Relaxed point defects in Cu2SbLiS4 (I-4)

Each is one defect in a periodic cell, named by the atoms that it adds and removes. Nearby atoms may have rearranged, and its site needn't be the most stable one. Unless it was free, the lattice is the bulk crystal's, which may come from another functional.

Li in place of one S atom (Cu12Li7S23Sb6, charge -3), loosely relaxed in r2SCAN:
48
Lattice="2.7009 -8.1028 -5.4689 2.7009 8.1028 -5.4689 8.1028 -2.7009 5.4689" pbc="T T T"
Cu 5.389 -2.789 -8.233
Li 8.017 -0.119 -8.195
S 3.973 -1.414 -7.031
S 6.739 -4.098 -6.91
S 9.489 -1.482 -6.901
S 6.763 1.467 -6.939
S 4.022 3.916 -6.757
Cu 8.102 -2.767 -5.615
Sb 5.265 0.086 -5.649
Cu 2.761 8.059 -5.418
Sb 5.372 -5.365 -5.326
S 6.685 -1.426 -4.393
S 3.742 1.413 -4.403
S 9.397 1.449 -4.195
S 9.361 -3.975 -4.089
S 12.297 -1.276 -4.122
S 4.012 6.604 -4.109
S 3.942 -3.879 -4.046
S 6.674 3.857 -3.933
S 6.761 -6.696 -3.81
S 1.936 -1.611 -3.58
Cu 8.294 -0.331 -3.413
Li 10.726 -2.534 -2.796
Cu 8.061 5.232 -2.768
Cu 2.721 -5.282 -2.729
Li 5.202 2.27 -2.684
Cu 8.057 -5.195 -2.643
Li 5.182 -2.181 -2.614
Cu 2.975 0.089 -2.593
Li 10.908 2.694 -2.619
S 5.119 0.052 -1.689
S 9.194 -1.111 -1.534
S 9.459 -6.52 -1.38
S 6.532 -3.922 -1.445
S 1.445 1.23 -1.319
S 9.466 4.123 -1.307
Li 7.196 -0.156 -0.789
Sb 8.133 -8.076 -0.072
Cu 10.797 -5.243 -0.055
Sb 2.88 -2.713 -0.12
Cu 10.525 0.141 -0.121
Sb 7.913 2.666 -0.142
Cu 5.303 -5.285 -0.037
Sb 8.183 -2.911 0.097
Cu 5.08 -0.107 0.516
S 6.653 -1.371 1.436
S 9.367 1.411 1.376
Li 8.103 -0.02 2.807

Li in place of one Sb atom (Cu12Li7S24Sb5, charge -4), loosely relaxed in r2SCAN:
48
Lattice="2.7009 -8.1028 -5.4689 2.7009 8.1028 -5.4689 8.1028 -2.7009 5.4689" pbc="T T T"
Cu 5.38 -0.002 -10.884
Li 8.043 0.053 -8.167
Cu 5.33 -2.672 -8.148
Cu 5.458 2.691 -8.125
S 6.727 -3.952 -6.863
S 9.401 -1.489 -6.902
S 4.026 -1.37 -6.919
S 6.731 1.38 -6.871
S 4.064 3.989 -6.863
Sb 5.396 -5.375 -5.453
Cu 2.785 -2.572 -5.525
Cu 7.967 -2.601 -5.468
Sb 10.786 -0.037 -5.516
Cu 8.013 2.577 -5.525
Li 5.386 -0.034 -5.436
Cu 2.852 2.625 -5.425
S 6.867 -6.767 -4.099
S 3.923 -4.033 -4.116
S 9.286 -3.996 -4.132
S 4.027 1.345 -4.053
S 9.379 1.324 -4.097
S 6.854 4.015 -4.073
S 6.784 -1.376 -4.048
S 12.243 -1.304 -4.039
S 3.945 6.709 -4.042
Li 5.449 -2.698 -2.768
Cu 8.093 -0.077 -2.81
Cu 2.729 0.053 -2.802
Li 5.34 2.654 -2.762
Cu 8.107 -5.384 -2.72
Li 10.803 -2.727 -2.714
Li 10.778 2.709 -2.726
S 9.484 -6.625 -1.355
S 4.056 -1.227 -1.427
S 9.526 -1.182 -1.374
S 6.802 1.249 -1.433
S 6.701 -4.204 -1.316
S 1.338 1.238 -1.328
S 9.431 4.132 -1.332
Sb 8.163 -2.709 -0.086
Sb 2.736 -2.695 0.002
Cu 5.435 0.005 -0.045
Sb 8.061 2.671 0.075
S 9.592 1.311 1.327
S 9.531 -4.046 1.405
S 6.704 -1.368 1.361
Cu 5.404 -2.711 2.721
Li 8.141 0.019 2.741

Li in place of one Sb atom (Cu12Li7S24Sb5, charge -3, atomic moments summing to 0.8 μB), loosely relaxed in r2SCAN:
48
Lattice="2.7009 -8.1028 -5.4689 2.7009 8.1028 -5.4689 8.1028 -2.7009 5.4689" pbc="T T T"
Cu 5.377 -0.003 -10.886
Cu 5.322 -2.669 -8.159
Li 8.045 0.064 -8.165
Cu 5.467 2.676 -8.135
S 6.717 -3.93 -6.862
S 9.409 -1.484 -6.902
S 4.006 -1.396 -6.915
S 6.73 1.39 -6.855
S 4.079 3.981 -6.859
Sb 5.397 -5.387 -5.46
Cu 2.759 -2.579 -5.516
Li 5.383 -0.042 -5.493
Sb 10.786 -0.042 -5.501
Cu 8.033 2.58 -5.53
Cu 7.989 -2.606 -5.445
Cu 2.832 2.633 -5.405
S 6.868 -6.76 -4.1
S 3.933 -4.038 -4.124
S 9.292 -4.01 -4.136
S 9.381 1.321 -4.094
S 6.862 4.025 -4.092
S 3.955 6.717 -4.05
S 6.791 -1.376 -4.041
S 12.243 -1.308 -4.043
S 4.02 1.354 -4.043
Li 5.436 -2.699 -2.756
Cu 8.091 -0.1 -2.796
Cu 2.729 0.075 -2.783
Li 5.36 2.673 -2.763
Cu 8.108 -5.387 -2.719
Li 10.807 -2.73 -2.731
Li 10.791 2.703 -2.732
S 4.041 -1.232 -1.413
S 9.533 -1.186 -1.372
S 6.799 1.245 -1.429
S 9.467 -6.639 -1.349
S 6.714 -4.193 -1.324
S 1.332 1.24 -1.332
S 9.442 4.139 -1.346
Sb 8.153 -2.708 -0.07
Sb 2.725 -2.701 0.005
Cu 5.429 0.003 -0.041
Sb 8.071 2.676 0.035
S 9.587 1.321 1.339
S 9.537 -4.036 1.405
S 6.701 -1.365 1.364
Cu 5.399 -2.713 2.716
Li 8.13 0.017 2.747

Cu in place of one S atom (Cu13Li6S23Sb6, charge +1), loosely relaxed in r2SCAN:
48
Lattice="2.7009 -8.1028 -5.4689 2.7009 8.1028 -5.4689 8.1028 -2.7009 5.4689" pbc="T T T"
Cu 5.474 -2.583 -8.128
S 6.789 -3.96 -6.885
S 3.99 -1.401 -6.877
S 9.393 -1.37 -6.883
S 6.702 1.475 -6.88
S 4.025 3.981 -6.931
Sb 5.412 -5.403 -5.525
Cu 8.092 -2.651 -5.487
Cu 13.458 -2.663 -5.472
Sb 5.341 0.04 -5.518
Cu 8.034 2.69 -5.488
Cu 2.709 2.847 -5.472
Sb 5.325 5.393 -5.486
S 6.886 -6.713 -4.127
S 3.978 -4.059 -4.145
S 9.398 -3.934 -4.089
S 6.702 -1.374 -4.133
S 12.232 -1.285 -4.12
S 3.911 1.394 -4.118
S 9.356 1.378 -4.121
S 6.867 4.127 -4.102
S 3.942 6.8 -4.108
Cu 8.354 -0.348 -3.154
Li 5.38 -8.027 -2.775
Cu 2.694 -5.357 -2.788
Cu 8.131 -5.325 -2.828
Li 10.818 -2.61 -2.769
Cu 2.645 0.051 -2.777
Li 5.378 2.747 -2.85
Li 5.327 -2.71 -2.734
Li 10.739 2.766 -2.714
Cu 8.048 5.458 -2.701
S 6.65 -4.226 -1.47
S 9.407 -6.583 -1.418
S 3.958 -1.273 -1.435
S 9.337 -1.165 -1.378
S 1.326 1.28 -1.398
S 9.425 4.224 -1.394
Sb 7.817 2.745 -0.273
Sb 8.105 -8.075 -0.057
Sb 8.047 -2.879 -0.08
Cu 10.793 -5.404 -0.019
Cu 8.249 0.063 0.249
Cu 5.055 -0.338 0.267
S 6.742 -1.298 1.32
S 9.485 1.632 1.299
S 9.533 -4.062 1.37
Li 8.216 0.189 2.845

Cu in place of one S atom (Cu13Li6S23Sb6, charge -1), loosely relaxed in r2SCAN:
48
Lattice="2.7009 -8.1028 -5.4689 2.7009 8.1028 -5.4689 8.1028 -2.7009 5.4689" pbc="T T T"
Cu 5.38 -2.788 -8.166
Li 8.036 -0.073 -8.187
S 3.966 -1.427 -6.979
S 6.762 -4.125 -6.914
S 9.454 -1.485 -6.882
S 6.763 1.483 -6.928
S 4.115 4.115 -6.89
Sb 5.308 0.048 -5.653
Cu 8.165 -2.858 -5.599
Cu 8.015 2.738 -5.452
Sb 5.443 -5.433 -5.384
Cu 2.75 -2.625 -5.419
Cu 2.72 7.974 -5.356
S 3.795 1.478 -4.484
S 6.711 -1.495 -4.434
S 9.416 1.366 -4.2
S 4.042 -3.963 -4.05
S 9.379 -4.034 -4.05
S 12.304 -1.301 -4.076
S 4.012 6.595 -4.018
S 6.677 3.806 -3.913
S 6.822 -6.692 -3.83
Cu 8.266 -0.36 -3.426
Cu 2.736 0.247 -2.871
Li 10.731 -2.562 -2.788
Cu 2.728 -5.282 -2.734
Li 5.203 2.241 -2.69
Li 10.765 2.756 -2.681
Cu 8.115 -5.258 -2.593
Li 5.364 -2.258 -2.586
Cu 7.983 5.156 -2.63
S 4.969 -0.014 -1.706
S 9.107 -0.867 -1.423
S 9.487 -6.585 -1.341
S 6.65 -4.001 -1.316
Cu 7.106 0.204 -1.278
S 1.412 1.15 -1.261
S 9.41 4.046 -1.224
Cu 10.691 0.314 -0.197
Sb 8.17 -8.149 -0.069
Sb 7.899 2.501 -0.07
Sb 2.946 -2.646 -0.004
Sb 8.054 -2.644 0.094
Cu 5.254 -0.143 0.495
S 9.583 -3.998 1.449
S 9.454 1.348 1.437
S 6.597 -1.455 1.651
Li 8.16 -0.035 2.869

Cu in place of one S atom (Cu13Li6S23Sb6, charge -3), loosely relaxed in r2SCAN:
48
Lattice="2.7009 -8.1028 -5.4689 2.7009 8.1028 -5.4689 8.1028 -2.7009 5.4689" pbc="T T T"
Cu 5.407 -0.115 -10.831
Li 8.066 -0.113 -8.174
Cu 5.35 -2.736 -8.141
S 3.896 -1.386 -6.969
S 6.724 -4.114 -6.896
S 9.505 -1.531 -6.906
S 6.737 1.424 -6.94
S 4.133 3.97 -6.774
Cu 8.159 -2.851 -5.608
Sb 5.252 0.059 -5.611
Cu 2.722 -2.607 -5.395
Sb 5.453 -5.474 -5.339
S 6.719 -1.48 -4.44
S 3.691 1.477 -4.446
S 9.447 1.493 -4.345
S 12.262 -1.294 -4.08
S 4.064 -3.972 -4.049
S 9.355 -3.984 -4.014
S 4.004 6.601 -4.022
S 6.666 3.808 -3.924
S 6.893 -6.775 -3.835
Cu 8.227 -0.183 -3.581
Cu 2.752 -5.306 -2.756
Cu 2.761 0.176 -2.795
Li 10.606 -2.406 -2.706
Li 5.15 2.266 -2.704
Cu 8.062 5.116 -2.693
Cu 8.082 -5.258 -2.574
Li 5.367 -2.237 -2.581
Li 10.796 2.602 -2.577
S 4.947 0 -1.696
S 9.049 -0.584 -1.559
S 9.533 -6.582 -1.37
S 6.604 -3.96 -1.367
Cu 7.068 0.378 -1.367
S 1.401 1.161 -1.251
S 9.423 4.005 -1.213
Sb 8.164 -8.109 -0.109
Cu 5.248 -5.292 -0.074
Cu 10.579 0.319 -0.139
Sb 8.376 -2.798 0.007
Sb 2.928 -2.659 -0.04
Sb 7.858 2.527 -0.043
Cu 5.376 -0.203 0.497
S 6.747 -1.584 1.544
S 9.405 1.384 1.49
S 9.74 -4.267 1.811
Li 8.119 -0.101 2.823

Cu in place of one Sb atom (Cu13Li6S24Sb5, charge -4), loosely relaxed in r2SCAN:
48
Lattice="2.7009 -8.1028 -5.4689 2.7009 8.1028 -5.4689 8.1028 -2.7009 5.4689" pbc="T T T"
Li 8.028 0.051 -8.152
Cu 5.409 -2.673 -8.085
Cu 5.427 2.706 -8.104
S 6.801 -3.984 -6.88
S 9.392 -1.48 -6.9
S 4.124 -1.337 -6.855
S 6.639 1.337 -6.817
S 4.019 3.969 -6.823
Cu 8.002 2.57 -5.57
Cu 2.712 -8.073 -5.464
Cu 2.822 -2.564 -5.527
Cu 7.989 -2.617 -5.453
Cu 5.402 -0.043 -5.462
Sb 5.393 -5.357 -5.43
Cu 2.783 2.626 -5.38
S 6.868 -6.78 -4.072
S 9.336 -4.004 -4.103
S 6.76 -1.314 -4.121
S 4.039 1.254 -4.129
S 9.361 1.34 -4.116
S 6.856 3.99 -4.068
S 3.943 6.741 -4.061
S 3.888 -3.993 -4.04
S 12.268 -1.32 -4.049
Li 5.435 -2.647 -2.776
Cu 8.089 -0.065 -2.824
Cu 2.72 0.017 -2.833
Li 5.349 2.594 -2.806
Cu 8.111 -5.387 -2.712
Li 10.851 -2.725 -2.693
Li 10.774 2.694 -2.723
Cu 8.09 5.383 -2.731
S 9.522 -6.587 -1.356
S 6.666 -4.198 -1.358
S 4.048 -1.211 -1.419
S 9.517 -1.197 -1.405
S 1.364 1.247 -1.383
S 6.765 1.2 -1.444
S 9.449 4.146 -1.351
Sb 8.104 -8.13 -0.055
Sb 8.128 -2.704 -0.068
Sb 2.73 -2.701 0.008
Cu 5.414 0.003 -0.029
Sb 8.064 2.665 0.032
S 9.524 -4.085 1.39
S 6.658 -1.344 1.384
S 9.595 1.375 1.388
Li 8.129 0.026 2.738

Cu in place of one Sb atom (Cu13Li6S24Sb5, charge -2, atomic moments summing to 1.7 μB), loosely relaxed in r2SCAN:
48
Lattice="2.7009 -8.1028 -5.4689 2.7009 8.1028 -5.4689 8.1028 -2.7009 5.4689" pbc="T T T"
Li 8.036 0.055 -8.166
Cu 5.452 2.677 -8.166
Cu 5.358 -2.66 -8.145
S 6.752 -3.953 -6.852
S 9.422 -1.459 -6.886
S 4.056 3.956 -6.86
S 4.142 -1.337 -6.822
S 6.646 1.346 -6.835
Cu 8.005 2.574 -5.551
Sb 5.411 -5.394 -5.466
Cu 13.496 -2.704 -5.455
Cu 2.772 -2.579 -5.546
Cu 5.402 0.005 -5.469
Sb 5.412 5.391 -5.467
Cu 8.001 -2.606 -5.421
Cu 2.805 2.631 -5.408
S 6.857 -6.75 -4.086
S 3.963 -4.052 -4.114
S 9.332 -3.994 -4.095
S 6.746 -1.275 -4.113
S 12.248 -1.317 -4.073
S 4.029 1.245 -4.133
S 9.354 1.325 -4.114
S 6.834 4.012 -4.086
S 3.957 6.728 -4.071
Li 5.448 -2.666 -2.781
Cu 8.085 -0.068 -2.791
Cu 2.749 0.047 -2.771
Li 5.341 2.621 -2.785
Cu 8.081 5.387 -2.753
Cu 8.11 -5.376 -2.727
Li 10.855 -2.713 -2.675
Li 10.784 2.694 -2.734
S 9.484 -6.618 -1.364
S 6.693 -4.194 -1.352
S 4.051 -1.25 -1.399
S 9.463 -1.227 -1.353
S 6.782 1.243 -1.39
S 1.356 1.25 -1.36
S 9.436 4.144 -1.359
Sb 8.098 -8.123 -0.033
Sb 8.115 -2.735 -0.038
Cu 5.412 -0.009 -0.011
Sb 8.081 2.693 0.03
S 9.546 -4.041 1.398
S 6.69 -1.378 1.379
S 9.584 1.354 1.374
Li 8.126 0.017 2.74

Cu in place of one Sb atom (Cu13Li6S24Sb5, charge -3, atomic moments summing to 0.9 μB), loosely relaxed in r2SCAN:
48
Lattice="2.7009 -8.1028 -5.4689 2.7009 8.1028 -5.4689 8.1028 -2.7009 5.4689" pbc="T T T"
Cu 5.399 0.006 -10.926
Li 8.033 0.057 -8.158
Cu 5.37 -2.658 -8.129
Cu 5.447 2.679 -8.132
S 6.751 -3.949 -6.852
S 9.397 -1.478 -6.9
S 4.09 -1.356 -6.845
S 6.662 1.343 -6.817
S 4.057 3.958 -6.839
Cu 8.022 2.568 -5.562
Sb 5.411 -5.391 -5.46
Cu 2.777 -2.577 -5.513
Cu 5.374 -0.033 -5.491
Sb 10.793 -0.034 -5.51
Cu 7.994 -2.598 -5.408
Cu 2.806 2.612 -5.372
S 6.866 -6.758 -4.083
S 3.945 -4.053 -4.105
S 9.326 -3.99 -4.099
S 6.727 -1.265 -4.111
S 12.263 -1.317 -4.064
S 4.068 1.246 -4.104
S 9.367 1.337 -4.111
S 6.855 4.007 -4.086
S 3.955 6.729 -4.065
Li 5.435 -2.658 -2.782
Cu 8.085 -0.068 -2.811
Cu 2.724 0.029 -2.809
Li 5.354 2.634 -2.788
Cu 8.11 -5.375 -2.714
Li 10.851 -2.71 -2.693
Li 10.781 2.687 -2.72
Cu 8.087 5.385 -2.741
S 9.488 -6.614 -1.35
S 6.677 -4.189 -1.351
S 4.048 -1.23 -1.41
S 9.511 -1.184 -1.393
S 1.363 1.248 -1.365
S 6.772 1.227 -1.431
S 9.441 4.141 -1.354
Sb 8.137 -2.709 -0.069
Sb 2.728 -2.706 0.004
Cu 5.425 0.002 -0.027
Sb 8.067 2.676 0.03
S 9.525 -4.067 1.404
S 6.683 -1.364 1.376
S 9.589 1.353 1.371
Li 8.123 0.025 2.74

Cu in place of one Sb atom (Cu13Li6S24Sb5, charge -5, atomic moments summing to 0.8 μB), loosely relaxed in r2SCAN:
48
Lattice="2.7009 -8.1028 -5.4689 2.7009 8.1028 -5.4689 8.1028 -2.7009 5.4689" pbc="T T T"
Li 8.045 0.026 -8.162
Cu 5.405 -2.672 -8.101
Cu 5.421 2.723 -8.105
S 6.774 -3.986 -6.859
S 9.366 -1.523 -6.887
S 4.138 -1.304 -6.877
S 6.67 1.35 -6.844
S 3.982 3.947 -6.794
Cu 2.836 -2.545 -5.584
Cu 8.026 2.589 -5.563
Cu 5.404 0.006 -5.485
Cu 7.983 -2.635 -5.429
Cu 2.74 2.608 -5.377
Sb 5.368 -5.381 -5.343
S 9.34 -4.002 -4.091
S 6.747 -1.29 -4.135
S 12.277 -1.325 -4.056
S 4.018 1.256 -4.141
S 9.376 1.331 -4.122
S 6.854 3.959 -4.055
S 3.938 6.73 -4.075
S 6.954 -6.872 -4.021
S 3.82 -3.893 -3.995
Li 5.449 -2.64 -2.781
Cu 8.078 -0.064 -2.831
Cu 2.721 0.034 -2.793
Li 5.313 2.607 -2.795
Cu 8.121 -5.398 -2.702
Li 10.845 -2.707 -2.7
Li 10.797 2.669 -2.726
Cu 8.083 5.378 -2.727
S 4.09 -1.192 -1.455
S 6.763 1.212 -1.463
S 9.555 -6.58 -1.357
S 6.7 -4.175 -1.358
S 9.476 -1.222 -1.406
S 1.322 1.264 -1.431
S 9.467 4.146 -1.375
Sb 8.119 -8.139 -0.076
Cu 5.42 0.012 -0.074
Sb 2.748 -2.709 -0.011
Sb 8.144 -2.719 0.03
Cu 0.026 0.028 -0.015
Sb 8.066 2.677 0.012
S 9.6 -4.157 1.421
S 6.598 -1.308 1.39
S 9.574 1.374 1.385
Li 8.099 0.029 2.719

Cu in place of one Sb atom (Cu13Li6S24Sb5, charge -1, atomic moments summing to 2.5 μB), loosely relaxed in r2SCAN:
48
Lattice="2.7009 -8.1028 -5.4689 2.7009 8.1028 -5.4689 8.1028 -2.7009 5.4689" pbc="T T T"
Cu 5.397 0.003 -10.919
Cu 5.36 -2.652 -8.131
Li 8.029 0.064 -8.134
Cu 5.459 2.661 -8.135
S 6.758 -3.964 -6.861
S 9.442 -1.448 -6.877
S 4.055 3.962 -6.853
S 4.129 -1.387 -6.767
S 6.659 1.382 -6.759
Sb 5.418 -5.406 -5.465
Cu 2.751 -2.629 -5.525
Cu 5.39 -0.001 -5.467
Sb 10.799 -0.017 -5.487
Cu 8.054 2.62 -5.529
Cu 8.037 -2.647 -5.446
Cu 2.751 2.655 -5.437
S 6.784 -1.278 -4.187
S 3.994 1.267 -4.191
S 6.849 -6.759 -4.082
S 3.967 -4.078 -4.091
S 9.348 -4.016 -4.089
S 12.243 -1.316 -4.072
S 9.364 1.33 -4.094
S 6.836 4.042 -4.086
S 3.968 6.733 -4.071
Li 5.458 -2.643 -2.809
Cu 8.056 -0.075 -2.812
Cu 2.748 0.057 -2.799
Li 5.34 2.617 -2.816
Cu 8.104 -5.385 -2.736
Li 10.87 -2.736 -2.659
Li 10.786 2.704 -2.723
Cu 8.093 5.393 -2.749
S 9.467 -6.633 -1.363
S 6.713 -4.165 -1.374
S 4.038 -1.257 -1.398
S 9.441 -1.245 -1.373
S 1.369 1.246 -1.366
S 6.771 1.245 -1.399
S 9.435 4.148 -1.355
Sb 2.707 -2.706 0.002
Sb 8.104 -2.726 -0.026
Cu 5.405 -0.008 -0.02
Sb 8.08 2.693 0.012
S 9.54 -4.042 1.392
S 6.686 -1.367 1.375
S 9.574 1.372 1.382
Li 8.128 0.013 2.743

Sb in place of one S atom (Cu12Li6S23Sb7, charge -1), loosely relaxed in r2SCAN:
48
Lattice="2.7009 -8.1028 -5.4689 2.7009 8.1028 -5.4689 8.1028 -2.7009 5.4689" pbc="T T T"
Cu 5.418 -2.624 -8.201
Li 8.12 0.002 -8.173
S 4.041 -1.404 -6.854
S 9.51 -1.417 -6.877
S 4.002 3.922 -6.876
S 6.721 -3.846 -6.792
S 6.748 1.447 -6.841
Sb 5.454 -5.394 -5.459
Cu 2.738 -2.699 -5.462
Cu 8.245 -2.694 -5.478
Sb 5.403 -0.006 -5.473
Cu 2.762 -8.09 -5.446
Cu 8.105 2.664 -5.435
S 6.811 -1.45 -4.158
S 3.858 1.291 -4.156
S 3.997 -4.071 -4.065
S 12.277 -1.326 -4.112
S 6.801 4.038 -4.081
S 4.022 6.765 -4.084
S 6.865 -6.721 -4.007
S 9.452 -3.981 -4.025
S 9.317 1.248 -4.05
Li 5.013 3.005 -3.011
Cu 8.14 -0.2 -2.819
Cu 2.697 -5.39 -2.734
Cu 8.172 -5.36 -2.72
Li 5.408 -2.707 -2.688
Li 10.857 -2.624 -2.73
Cu 2.692 -0.051 -2.714
Li 10.705 2.67 -2.701
Cu 8.1 5.34 -2.717
Sb 6.497 1.275 -1.697
S 9.564 -6.636 -1.442
S 1.397 1.267 -1.365
S 6.76 -4.187 -1.348
S 9.445 -1.3 -1.348
S 4.088 -1.23 -1.342
S 9.51 4.193 -1.322
Sb 2.696 -2.721 -0.052
Sb 8.17 -8.049 -0.036
Sb 8.11 -2.751 0.028
Cu 10.732 0.043 -0.001
Sb 8.105 2.719 -0.015
Cu 5.373 -0.047 0.134
S 9.524 -4.116 1.423
S 6.693 -1.406 1.433
S 9.581 1.415 1.424
Li 8.178 -0.002 2.702

Sb in place of one Li atom (Cu12Li5S24Sb7, charge +4), loosely relaxed in r2SCAN:
48
Lattice="2.7009 -8.1028 -5.4689 2.7009 8.1028 -5.4689 8.1028 -2.7009 5.4689" pbc="T T T"
Cu 5.432 -2.682 -8.262
Cu 5.374 2.682 -8.194
S 4.048 -1.534 -6.852
S 9.464 -1.424 -6.853
S 6.747 -3.888 -6.835
S 6.75 1.477 -6.819
S 4.053 3.933 -6.843
Sb 5.512 -0.155 -5.59
Cu 8.154 -2.707 -5.46
Sb 10.813 -0.015 -5.456
Sb 5.281 -5.497 -5.378
S 3.87 1.25 -4.155
S 6.866 -6.728 -4.099
S 3.906 -4.063 -4.07
S 9.357 -4.067 -4.058
S 6.852 -1.418 -4.076
S 12.228 -1.364 -4.065
S 9.388 1.324 -4.065
S 6.976 4.155 -4.11
S 3.973 6.814 -4.087
Cu 8.099 -0.041 -2.769
Sb 5.427 2.698 -2.783
Li 5.444 -8.053 -2.71
Cu 8.079 -5.395 -2.714
Li 5.365 -2.733 -2.733
Li 10.805 -2.695 -2.687
Cu 2.647 0.028 -2.728
S 9.412 -6.659 -1.368
S 6.74 -4.136 -1.387
S 4.036 -1.236 -1.414
S 9.424 -1.237 -1.361
S 6.797 1.168 -1.359
S 1.296 1.265 -1.407
S 9.517 4.151 -1.401
Sb 2.609 -2.593 -0.1
Cu 10.775 -10.768 -0.009
Cu 5.453 -5.422 0.016
Cu 10.751 -5.435 -0.004
Sb 8.091 -2.717 -0.019
Cu 5.391 -0.01 -0.011
Cu 10.787 0.002 0.003
Sb 8.21 2.81 0.086
S 6.648 -1.349 1.349
S 9.56 -4.015 1.356
S 9.548 1.35 1.4
Li 8.142 -5.42 2.696
Li 8.04 0.035 2.741
Cu 5.467 -2.658 2.78

Sb in place of one Li atom (Cu12Li5S24Sb7, charge +2), loosely relaxed in r2SCAN:
48
Lattice="2.7009 -8.1028 -5.4689 2.7009 8.1028 -5.4689 8.1028 -2.7009 5.4689" pbc="T T T"
Cu 5.399 -2.661 -8.242
Cu 5.37 2.688 -8.2
S 4.015 -1.484 -6.869
S 9.449 -1.45 -6.85
S 6.741 1.454 -6.861
S 4.04 3.956 -6.868
S 6.608 -3.823 -6.673
Sb 5.453 -0.113 -5.564
Cu 13.493 -2.697 -5.471
Sb 10.812 -0.025 -5.477
Sb 5.293 -5.467 -5.37
Cu 8.15 -2.665 -5.41
S 7.039 4.217 -4.264
S 3.822 1.201 -4.234
S 6.857 -6.734 -4.079
S 9.369 -4.077 -4.07
S 6.827 -1.355 -4.053
S 12.234 -1.364 -4.077
S 9.38 1.324 -4.103
S 3.981 6.774 -4.079
S 3.903 -4.045 -4.047
Cu 8.155 -0.054 -2.781
Li 10.787 2.686 -2.755
Li 5.435 -8.083 -2.719
Cu 8.107 -5.404 -2.72
Li 5.374 -2.705 -2.726
Li 10.794 -2.699 -2.727
Cu 2.631 -0.01 -2.715
Sb 5.424 2.733 -2.749
S 9.436 -6.664 -1.374
S 6.77 -4.122 -1.419
S 9.454 -1.278 -1.377
S 4.043 -1.214 -1.414
S 1.315 1.265 -1.393
S 9.474 4.142 -1.389
S 6.888 1.109 -1.271
Cu 5.472 -5.452 -0.073
Sb 2.657 -2.622 -0.097
Cu 10.766 -5.411 0.001
Sb 8.101 -2.707 -0.01
Cu 5.371 -0.031 0.026
Cu 10.782 0.035 -0.042
Sb 8.194 2.745 0.079
S 9.511 -4.058 1.382
S 6.7 -1.339 1.386
S 9.578 1.337 1.413
Li 8.09 0.032 2.747
Cu 5.459 -2.653 2.776

Sb in place of one Li atom (Cu12Li5S24Sb7, charge +1, atomic moments summing to 0.7 μB), loosely relaxed in r2SCAN:
48
Lattice="2.7009 -8.1028 -5.4689 2.7009 8.1028 -5.4689 8.1028 -2.7009 5.4689" pbc="T T T"
Cu 5.388 -2.67 -8.232
Cu 5.356 2.685 -8.168
S 3.985 -1.479 -6.883
S 9.46 -1.457 -6.866
S 6.759 1.438 -6.894
S 4 3.959 -6.896
S 6.564 -3.757 -6.593
Sb 5.453 -0.12 -5.556
Cu 2.704 -8.101 -5.468
Sb 10.832 -0.042 -5.47
Sb 5.284 -5.434 -5.363
Cu 8.187 -2.652 -5.406
S 3.83 1.22 -4.23
S 7.099 4.099 -4.21
S 6.856 -6.73 -4.091
S 12.246 -1.381 -4.072
S 9.382 1.317 -4.114
S 3.957 6.79 -4.057
S 3.878 -4.043 -4.031
S 9.352 -4.049 -4.048
S 6.853 -1.385 -4.043
Cu 8.155 -0.054 -2.784
Li 5.44 -8.093 -2.736
Cu 8.103 -5.402 -2.714
Li 5.37 -2.703 -2.735
Li 10.784 -2.689 -2.725
Cu 2.631 0.018 -2.71
Sb 5.389 2.776 -2.722
S 9.436 -6.666 -1.376
S 6.757 -4.123 -1.419
S 9.454 -1.263 -1.377
S 4.044 -1.209 -1.448
S 6.847 1.142 -1.351
S 1.312 1.277 -1.381
S 9.522 4.153 -1.397
Cu 5.485 -5.49 -0.101
Sb 2.67 -2.648 -0.068
Cu 10.805 0.024 -0.053
Cu 10.765 -5.405 0.002
Sb 8.095 -2.704 -0.016
Cu 5.364 -0.003 -0.018
Sb 8.219 2.74 0.096
S 9.51 -4.038 1.378
S 6.672 -1.33 1.359
S 9.615 1.274 1.438
Li 8.081 -5.408 2.691
Li 8.079 0.019 2.741
Cu 5.474 -2.677 2.781

Sb in place of one Cu atom (Cu11Li6S24Sb7, charge +4), loosely relaxed in r2SCAN:
48
Lattice="2.7009 -8.1028 -5.4689 2.7009 8.1028 -5.4689 8.1028 -2.7009 5.4689" pbc="T T T"
Cu 5.419 -2.707 -8.218
S 6.769 -3.943 -6.882
S 4.051 -1.487 -6.888
S 9.461 -1.483 -6.879
S 6.831 1.411 -6.697
S 3.917 4.006 -6.694
Sb 5.524 -5.519 -5.597
Cu 8.108 -2.72 -5.507
Cu 2.722 8.059 -5.486
Sb 5.287 -0.121 -5.362
S 4.076 -3.946 -4.222
S 12.138 -1.483 -4.194
S 6.894 -6.722 -4.071
S 9.388 -4.045 -4.138
S 6.864 -1.385 -4.104
S 9.314 1.292 -4.077
S 3.977 6.765 -4.052
S 3.923 1.326 -4.048
S 6.884 4.063 -4.029
Li 5.46 -8.105 -2.763
Cu 8.15 -5.337 -2.771
Li 5.409 2.699 -2.752
Sb 2.677 -5.38 -2.745
Li 10.707 -2.77 -2.654
Cu 8.051 -0.056 -2.724
Cu 2.652 -0.014 -2.724
Li 5.464 -2.638 -2.632
S 9.454 -6.626 -1.42
S 6.77 -4.15 -1.384
S 9.415 -1.276 -1.375
S 4.05 -1.196 -1.363
S 1.314 1.24 -1.396
S 6.752 1.262 -1.416
S 9.457 4.152 -1.371
Sb 8.009 -8.025 -0.132
Cu 10.773 -5.367 -0.03
Sb 8.087 -2.713 0.014
Cu 5.443 0.03 -0.002
Cu 10.72 -0.049 0.042
Sb 8.101 2.678 -0.037
Cu 5.461 -5.352 0.057
Sb 2.821 -2.607 0.108
S 9.529 -4.058 1.385
S 6.679 -1.337 1.381
S 9.559 1.383 1.375
Li 8.025 -5.359 2.677
Cu 5.457 -2.693 2.733
Li 8.118 0.018 2.705
